Relaxed structures: monolayer ZrS3 on Pb(111)

The learned potential PET-MAD placed the sheet on the contact. DFT then relaxed the sheet and the contact's outer planes.

The sheet on a slab of the contact (Pb64S54Zr18), relaxed in r2SCAN+rVV10:
136
Lattice="10.9039 5.1548 0 -10.9039 10.3096 0 0 0 31.8777" pbc="T T F"
Pb 0 0 7.105
Pb 5.452 2.577 7.105
Pb 2.045 2.9 7.105
Pb -1.363 3.222 7.105
Pb 7.497 5.477 7.105
Pb 4.089 5.799 7.105
Pb 0.681 6.121 7.105
Pb -2.726 6.444 7.105
Pb -6.133 6.766 7.105
Pb 6.133 8.699 7.105
Pb 2.726 9.021 7.105
Pb -0.682 9.343 7.105
Pb -4.089 9.665 7.105
Pb -7.497 9.987 7.105
Pb 1.363 12.243 7.105
Pb -2.045 12.565 7.105
Pb 3.635 1.718 9.864
Pb 0.227 2.04 9.864
Pb 9.087 4.296 9.864
Pb 5.679 4.618 9.864
Pb 2.272 4.94 9.864
Pb -1.136 5.262 9.864
Pb -4.543 5.584 9.864
Pb 7.724 7.517 9.864
Pb 4.316 7.84 9.864
Pb 0.909 8.162 9.864
Pb -2.499 8.484 9.864
Pb -5.906 8.806 9.864
Pb -9.314 9.128 9.864
Pb 2.953 11.061 9.864
Pb -0.454 11.383 9.864
Pb -3.862 11.706 9.864
Pb 1.817 0.859 12.782
Pb 7.269 3.436 12.782
Pb 3.862 3.759 12.782
Pb 0.454 4.081 12.782
Pb -2.953 4.403 12.782
Pb 9.314 6.336 12.782
Pb 5.906 6.658 12.782
Pb 2.499 6.981 12.782
Pb -0.909 7.303 12.782
Pb -4.316 7.625 12.782
Pb -7.724 7.947 12.782
Pb 4.543 9.88 12.782
Pb 1.136 10.202 12.782
Pb -2.272 10.524 12.782
Pb -5.679 10.847 12.782
Pb -0.227 13.424 12.782
Pb 2.048 2.877 15.541
Pb 1.383 12.184 15.541
Pb -2.029 12.52 15.533
Pb -5.443 12.858 15.534
Pb -1.367 3.195 15.554
Pb 7.529 5.444 15.587
Pb 4.127 5.765 15.583
Pb 0.72 6.078 15.576
Pb -2.693 6.388 15.57
Pb -6.107 6.703 15.554
Pb 6.12 8.658 15.567
Pb 2.705 8.967 15.574
Pb -0.704 9.28 15.582
Pb -4.104 9.602 15.588
Pb -7.495 9.933 15.593
Pb 0.018 15.424 15.591
S -0.125 1.26 18.944
S -0.128 3.331 18.925
S 3.507 3.332 18.927
S -3.758 6.427 18.931
S -0.124 6.425 18.933
S 3.51 6.423 18.937
S 7.144 6.418 18.941
S -7.401 8.499 18.947
S -3.767 8.499 18.948
S -0.132 8.496 18.942
S 3.503 8.493 18.936
S 7.14 8.489 18.928
S -7.394 11.57 18.945
S -3.759 11.573 18.942
S -0.124 11.577 18.937
S 3.511 11.581 18.933
S -3.763 13.645 18.934
S -0.13 13.65 18.942
Zr -1.942 2.302 20.53
Zr 1.693 2.301 20.53
Zr -5.582 7.458 20.534
Zr -1.947 7.458 20.533
Zr 1.689 7.458 20.533
Zr 5.326 7.458 20.531
Zr -5.578 12.611 20.53
Zr -1.945 12.612 20.532
Zr 1.688 12.613 20.533
S -1.945 4.88 21.405
S 1.69 4.879 21.405
S 5.324 4.88 21.407
S 8.959 4.88 21.41
S -9.214 10.035 21.412
S -5.579 10.035 21.413
S -1.944 10.035 21.412
S 1.69 10.035 21.409
S 5.325 10.035 21.406
S -0.127 2.303 22.388
S 3.507 2.303 22.389
S -7.398 7.457 22.392
S -3.763 7.457 22.391
S -0.128 7.457 22.39
S 3.508 7.457 22.389
S 7.142 7.457 22.388
S -3.762 12.612 22.39
S -0.128 12.612 22.392
Zr -3.761 4.879 23.283
Zr -0.127 4.88 23.283
Zr 3.507 4.88 23.284
Zr 7.141 4.88 23.285
Zr -7.397 10.035 23.288
Zr -3.762 10.035 23.288
Zr -0.127 10.034 23.287
Zr 3.508 10.034 23.285
Zr -0.128 15.19 23.287
S -1.944 3.844 24.851
S 1.689 3.845 24.852
S 5.323 3.845 24.853
S -5.578 5.915 24.853
S -1.944 5.915 24.852
S 1.689 5.915 24.852
S 5.323 5.916 24.853
S 8.958 5.916 24.855
S -9.216 9 24.857
S -5.58 8.999 24.857
S -1.944 8.999 24.856
S 1.691 8.999 24.855
S 5.326 8.998 24.853
S -9.215 11.071 24.856
S -5.579 11.07 24.857
S -1.943 11.07 24.856
S 1.692 11.07 24.855
S -1.947 14.155 24.855

The sheet on a slab of the contact (Pb80S54Zr18), relaxed in r2SCAN+rVV10:
152
Lattice="10.9039 5.1548 0 -10.9039 10.3096 0 0 0 34.7075" pbc="T T F"
Pb 1.817 0.859 7.283
Pb 7.269 3.436 7.283
Pb 3.862 3.759 7.283
Pb 0.454 4.081 7.283
Pb -2.953 4.403 7.283
Pb 9.314 6.336 7.283
Pb 5.906 6.658 7.283
Pb 2.499 6.981 7.283
Pb -0.909 7.303 7.283
Pb -4.316 7.625 7.283
Pb -7.724 7.947 7.283
Pb 4.543 9.88 7.283
Pb 1.136 10.202 7.283
Pb -2.272 10.524 7.283
Pb -5.679 10.847 7.283
Pb -0.227 13.424 7.283
Pb 0 0 9.969
Pb 5.452 2.577 9.969
Pb 2.045 2.9 9.969
Pb -1.363 3.222 9.969
Pb 7.497 5.477 9.969
Pb 4.089 5.799 9.969
Pb 0.681 6.121 9.969
Pb -2.726 6.444 9.969
Pb -6.133 6.766 9.969
Pb 6.133 8.699 9.969
Pb 2.726 9.021 9.969
Pb -0.682 9.343 9.969
Pb -4.089 9.665 9.969
Pb -7.497 9.987 9.969
Pb 1.363 12.243 9.969
Pb -2.045 12.565 9.969
Pb 3.635 1.718 12.855
Pb 0.227 2.04 12.855
Pb 9.087 4.296 12.855
Pb 5.679 4.618 12.855
Pb 2.272 4.94 12.855
Pb -1.136 5.262 12.855
Pb -4.543 5.584 12.855
Pb 7.724 7.517 12.855
Pb 4.316 7.84 12.855
Pb 0.909 8.162 12.855
Pb -2.499 8.484 12.855
Pb -5.906 8.806 12.855
Pb -9.314 9.128 12.855
Pb 2.953 11.061 12.855
Pb -0.454 11.383 12.855
Pb -3.862 11.706 12.855
Pb 1.817 0.859 15.691
Pb 7.269 3.436 15.691
Pb 3.862 3.759 15.691
Pb 0.454 4.081 15.691
Pb -2.953 4.403 15.691
Pb 9.314 6.336 15.691
Pb 5.906 6.658 15.691
Pb 2.499 6.981 15.691
Pb -0.909 7.303 15.691
Pb -4.316 7.625 15.691
Pb -7.724 7.947 15.691
Pb 4.543 9.88 15.691
Pb 1.136 10.202 15.691
Pb -2.272 10.524 15.691
Pb -5.679 10.847 15.691
Pb -0.227 13.424 15.691
Pb 2.04 2.861 18.389
Pb -1.371 3.176 18.402
Pb 7.508 5.438 18.449
Pb 4.105 5.756 18.439
Pb 0.699 6.071 18.426
Pb -2.711 6.38 18.413
Pb -6.123 6.697 18.396
Pb 6.12 8.644 18.418
Pb 2.709 8.953 18.431
Pb -0.7 9.27 18.441
Pb 1.37 12.172 18.384
Pb -2.042 12.506 18.375
Pb -5.453 12.842 18.377
Pb -4.103 9.593 18.451
Pb -7.503 9.93 18.454
Pb 0.003 15.414 18.452
S -0.121 1.257 21.678
S -0.127 3.329 21.653
S 3.507 3.327 21.654
S -3.754 6.425 21.665
S -0.12 6.424 21.669
S 3.514 6.421 21.673
S 7.149 6.417 21.676
S -7.397 8.496 21.68
S -3.764 8.496 21.681
S -0.129 8.495 21.676
S 3.506 8.492 21.669
S 7.141 8.488 21.66
S -7.39 11.565 21.678
S -3.756 11.569 21.674
S -0.12 11.575 21.668
S 3.515 11.579 21.664
S -3.762 13.641 21.662
S -0.128 13.647 21.672
Zr -1.94 2.301 23.273
Zr 1.695 2.3 23.271
Zr -5.578 7.457 23.277
Zr -1.943 7.457 23.279
Zr 1.693 7.457 23.278
Zr 5.329 7.457 23.276
Zr -5.576 12.609 23.271
Zr -1.943 12.61 23.272
Zr 1.691 12.611 23.275
S -1.941 4.878 24.142
S 1.693 4.878 24.141
S 5.327 4.878 24.142
S 8.962 4.878 24.145
S -9.211 10.033 24.148
S -5.576 10.033 24.149
S -1.941 10.034 24.148
S 1.694 10.034 24.146
S 5.328 10.034 24.144
S -0.123 2.302 25.128
S 3.511 2.301 25.128
S -7.395 7.456 25.132
S -3.76 7.456 25.133
S -0.124 7.456 25.133
S 3.511 7.456 25.132
S 7.147 7.456 25.13
S -3.76 12.611 25.128
S -0.126 12.611 25.13
Zr -3.758 4.878 26.024
Zr -0.124 4.878 26.023
Zr 3.51 4.878 26.022
Zr 7.144 4.879 26.023
Zr -7.394 10.034 26.026
Zr -3.759 10.034 26.027
Zr -0.124 10.033 26.027
Zr 3.511 10.033 26.026
Zr -0.125 15.189 26.025
S -1.94 3.842 27.59
S 1.693 3.842 27.589
S 5.327 3.842 27.589
S -5.575 5.914 27.592
S -1.941 5.913 27.59
S 1.693 5.913 27.59
S 5.327 5.914 27.59
S 8.961 5.914 27.591
S -9.213 8.998 27.593
S -5.577 8.999 27.594
S -1.941 8.999 27.594
S 1.694 8.998 27.593
S 5.329 8.997 27.592
S -9.212 11.07 27.592
S -5.576 11.07 27.593
S -1.941 11.07 27.593
S 1.694 11.069 27.592
S -1.944 14.153 27.591
